Hexagonal SrPtAu4 from first principles

SrPtAu4 was built from SrPtCu4 (P-6m2; itself a constructed crystal) by replacing Cu by Au.

We optimised the atoms and lattice with plane-wave PBEsol in VASP, keeping the symmetry. We then ran the hybrid HSE06 (VASP) on the result. For comparison we relaxed it with the machine-learned potential SevenNet-l3i5 and r2SCAN (GPAW).

Computing times, on virtual CPUs of a shared Intel Xeon server
Method | k-points | One run
PBEsol (VASP) | 9×9×10 | not given
r2SCAN (GPAW) | 9×9×10 | 2 min on 8 CPUs
TM (VASP) | 9×9×10 | not given
HSE06 (VASP) | 8×8×8 | not given
SevenNet-l3i5 | n/a | under 1 s on 1 CPU
One run is the wall time to compute the 6-atom cell from scratch, at fixed geometry with those k-points, plus any analysis of its bands, orbitals and charges, which differs between methods. HSE06 (VASP) takes its exact exchange from every second k-point along each axis.

HSE06 tends to make a metal's bands too wide and its moments too large, so a GGA is often nearer to measurement. The density of states is a broadened average over interpolated bands, and can be 20% or more from the value at the Fermi level itself.

The crystal is hexagonal (P-6m2). Its primitive cell in fractional coordinates:
a, b, c = 5.575, 5.575, 4.495 Å; α, β, γ = 90°, 90°, 120°
Au 0.6667 0.3333 0
Au 0.4991 0.5009 0.5
Au 0.0018 0.5009 0.5
Au 0.4991 0.9982 0.5
Sr 0 0 0
Pt 0.3333 0.6667 0

Property | PBEsol | HSE06 | SevenNet-l3i5 | r2SCAN
Formation energy (eV/atom) | −0.451 | n/a | −0.441 | −0.500
Volume per atom (Å³) | 20.16 | n/a | 21.45 | 21.04
Bulk modulus (GPa) | n/a | n/a | 105 | n/a
Density of states at E_F (states/eV per atom) | 0.26 | 0.19 | n/a | 0.27

It has no band gap in PBEsol. It has none in HSE06 either.

At 0 K, SevenNet-l3i5 finds a vibration that is very soft or unstable.